Relaxed structures from a DFT study of a single Cu adatom at an A step (with a square microfacet), with Si in every second site of its edge, of Cu(111)

They can include metastable forms and reference structures, such as a clean host or a free molecule. Learned potentials proposed many of the starting structures, and made any amorphous part.

A clean slab (Cu78Si2), relaxed in r2SCAN+rVV10 with the first 40 atoms held:
80
Lattice="10.0709 0 0 0 10.3808 0 0 0 23.7" pbc="T T F"
Cu 0 1.221 2
Cu 2.518 1.221 2
Cu 5.035 1.221 2
Cu 7.553 1.221 2
Cu 1.259 9.465 2.432
Cu 3.777 9.465 2.432
Cu 6.294 9.465 2.432
Cu 8.812 9.465 2.432
Cu 0 7.328 2.864
Cu 2.518 7.328 2.864
Cu 5.035 7.328 2.864
Cu 7.553 7.328 2.864
Cu 1.259 5.19 3.295
Cu 3.777 5.19 3.295
Cu 6.294 5.19 3.295
Cu 8.812 5.19 3.295
Cu 0 3.053 3.727
Cu 2.518 3.053 3.727
Cu 5.035 3.053 3.727
Cu 7.553 3.053 3.727
Cu 1.259 0.916 4.159
Cu 3.777 0.916 4.159
Cu 6.294 0.916 4.159
Cu 8.812 0.916 4.159
Cu 0 9.16 4.591
Cu 2.518 9.16 4.591
Cu 5.035 9.16 4.591
Cu 7.553 9.16 4.591
Cu 1.259 7.022 5.022
Cu 3.777 7.022 5.022
Cu 6.294 7.022 5.022
Cu 8.812 7.022 5.022
Cu 0 4.885 5.454
Cu 2.518 4.885 5.454
Cu 5.035 4.885 5.454
Cu 7.553 4.885 5.454
Cu 1.259 2.748 5.886
Cu 3.777 2.748 5.886
Cu 6.294 2.748 5.886
Cu 8.812 2.748 5.886
Cu 2.521 0.6 6.317
Cu 5.032 0.6 6.317
Cu 7.557 0.6 6.317
Cu 10.068 0.6 6.317
Cu 1.259 8.845 6.745
Cu 6.294 8.845 6.745
Cu 3.777 8.869 6.769
Cu 8.812 8.869 6.769
Cu 2.519 6.707 7.165
Cu 5.034 6.707 7.165
Cu 7.555 6.707 7.165
Cu 10.069 6.707 7.165
Cu 1.259 4.565 7.601
Cu 3.777 4.564 7.596
Cu 6.294 4.565 7.601
Cu 8.812 4.564 7.596
Cu 0.005 2.406 8.005
Cu 2.513 2.406 8.005
Cu 5.04 2.406 8.005
Cu 7.548 2.406 8.005
Cu 1.259 0.248 8.492
Cu 6.294 0.248 8.492
Cu 3.777 0.305 8.61
Cu 8.812 0.305 8.61
Cu 2.52 8.525 8.89
Cu 5.034 8.525 8.89
Cu 7.555 8.525 8.89
Cu 10.069 8.525 8.89
Cu 1.259 6.405 9.298
Cu 3.777 6.409 9.308
Cu 6.294 6.405 9.298
Cu 8.812 6.409 9.308
Cu 2.52 4.3 9.747
Cu 5.034 4.3 9.747
Cu 7.555 4.3 9.747
Cu 10.069 4.3 9.747
Cu 1.259 2.177 10.115
Cu 6.294 2.177 10.115
Si 3.777 2.286 10.074
Si 8.812 2.286 10.074

A clean slab (Cu78Si2), relaxed in PBEsol with the first 40 atoms held:
80
Lattice="10.08 0 0 0 10.3902 0 0 0 23.7213" pbc="T T F"
Cu 0 1.222 2.002
Cu 2.52 1.222 2.002
Cu 5.04 1.222 2.002
Cu 7.56 1.222 2.002
Cu 1.26 9.473 2.434
Cu 3.78 9.473 2.434
Cu 6.3 9.473 2.434
Cu 8.82 9.473 2.434
Cu 0 7.334 2.866
Cu 2.52 7.334 2.866
Cu 5.04 7.334 2.866
Cu 7.56 7.334 2.866
Cu 1.26 5.195 3.298
Cu 3.78 5.195 3.298
Cu 6.3 5.195 3.298
Cu 8.82 5.195 3.298
Cu 0 3.056 3.731
Cu 2.52 3.056 3.731
Cu 5.04 3.056 3.731
Cu 7.56 3.056 3.731
Cu 1.26 0.917 4.163
Cu 3.78 0.917 4.163
Cu 6.3 0.917 4.163
Cu 8.82 0.917 4.163
Cu 0 9.168 4.595
Cu 2.52 9.168 4.595
Cu 5.04 9.168 4.595
Cu 7.56 9.168 4.595
Cu 1.26 7.029 5.027
Cu 3.78 7.029 5.027
Cu 6.3 7.029 5.027
Cu 8.82 7.029 5.027
Cu 0 4.889 5.459
Cu 2.52 4.889 5.459
Cu 5.04 4.889 5.459
Cu 7.56 4.889 5.459
Cu 1.26 2.75 5.891
Cu 3.78 2.75 5.891
Cu 6.3 2.75 5.891
Cu 8.82 2.75 5.891
Cu 2.523 0.6 6.322
Cu 5.037 0.6 6.322
Cu 7.563 0.6 6.322
Cu 10.077 0.6 6.322
Cu 1.26 8.855 6.751
Cu 3.78 8.877 6.773
Cu 6.3 8.855 6.751
Cu 8.82 8.877 6.773
Cu 2.521 6.714 7.17
Cu 5.039 6.714 7.17
Cu 7.561 6.714 7.17
Cu 10.079 6.714 7.17
Cu 1.26 4.569 7.607
Cu 3.78 4.569 7.602
Cu 6.3 4.569 7.607
Cu 8.82 4.569 7.602
Cu 0.005 2.408 8.009
Cu 2.514 2.408 8.009
Cu 5.045 2.408 8.009
Cu 7.554 2.408 8.009
Cu 1.26 0.251 8.505
Cu 6.3 0.251 8.505
Cu 3.78 0.306 8.616
Cu 8.82 0.306 8.616
Cu 2.522 8.534 8.894
Cu 5.038 8.534 8.894
Cu 7.562 8.534 8.894
Cu 10.078 8.534 8.894
Cu 1.26 6.414 9.302
Cu 3.78 6.417 9.312
Cu 6.3 6.414 9.302
Cu 8.82 6.417 9.312
Cu 2.522 4.31 9.754
Cu 5.038 4.31 9.754
Cu 7.562 4.31 9.754
Cu 10.078 4.31 9.754
Cu 1.26 2.191 10.115
Cu 6.3 2.191 10.115
Si 3.78 2.295 10.068
Si 8.82 2.295 10.068

A clean slab (Cu78Si2), relaxed in RPBE with the first 40 atoms held:
80
Lattice="10.3891 0 0 0 10.7089 0 0 0 24.4489" pbc="T T F"
Cu 0 1.26 2.063
Cu 2.597 1.26 2.063
Cu 5.194 1.26 2.063
Cu 7.792 1.26 2.063
Cu 1.299 9.764 2.509
Cu 3.896 9.764 2.509
Cu 6.493 9.764 2.509
Cu 9.091 9.764 2.509
Cu 0 7.559 2.954
Cu 2.597 7.559 2.954
Cu 5.194 7.559 2.954
Cu 7.792 7.559 2.954
Cu 1.299 5.354 3.4
Cu 3.896 5.354 3.4
Cu 6.493 5.354 3.4
Cu 9.091 5.354 3.4
Cu 0 3.15 3.845
Cu 2.597 3.15 3.845
Cu 5.194 3.15 3.845
Cu 7.792 3.15 3.845
Cu 1.299 0.945 4.29
Cu 3.896 0.945 4.29
Cu 6.493 0.945 4.29
Cu 9.091 0.945 4.29
Cu 0 9.449 4.736
Cu 2.597 9.449 4.736
Cu 5.194 9.449 4.736
Cu 7.792 9.449 4.736
Cu 1.299 7.244 5.181
Cu 3.896 7.244 5.181
Cu 6.493 7.244 5.181
Cu 9.091 7.244 5.181
Cu 0 5.04 5.627
Cu 2.597 5.04 5.627
Cu 5.194 5.04 5.627
Cu 7.792 5.04 5.627
Cu 1.299 2.835 6.072
Cu 3.896 2.835 6.072
Cu 6.493 2.835 6.072
Cu 9.091 2.835 6.072
Cu 2.6 0.619 6.511
Cu 5.191 0.619 6.511
Cu 7.795 0.619 6.511
Cu 10.386 0.619 6.511
Cu 1.299 9.125 6.953
Cu 6.493 9.125 6.953
Cu 3.896 9.153 6.981
Cu 9.091 9.153 6.981
Cu 2.598 6.918 7.386
Cu 5.193 6.918 7.386
Cu 7.793 6.918 7.386
Cu 10.388 6.918 7.386
Cu 1.299 4.706 7.838
Cu 3.896 4.707 7.833
Cu 6.493 4.706 7.838
Cu 9.091 4.707 7.833
Cu 0.006 2.477 8.255
Cu 2.592 2.477 8.255
Cu 5.2 2.477 8.255
Cu 7.786 2.477 8.255
Cu 1.299 0.253 8.752
Cu 6.493 0.253 8.752
Cu 3.896 0.325 8.893
Cu 9.091 0.325 8.893
Cu 2.6 8.795 9.162
Cu 5.192 8.795 9.162
Cu 7.794 8.795 9.162
Cu 10.387 8.795 9.162
Cu 1.299 6.605 9.584
Cu 3.896 6.612 9.595
Cu 6.493 6.605 9.584
Cu 9.091 6.612 9.595
Cu 2.603 4.437 10.055
Cu 5.189 4.437 10.055
Cu 7.797 4.437 10.055
Cu 10.384 4.437 10.055
Si 3.896 2.385 10.349
Si 9.091 2.385 10.349
Cu 1.299 2.26 10.427
Cu 6.493 2.26 10.427
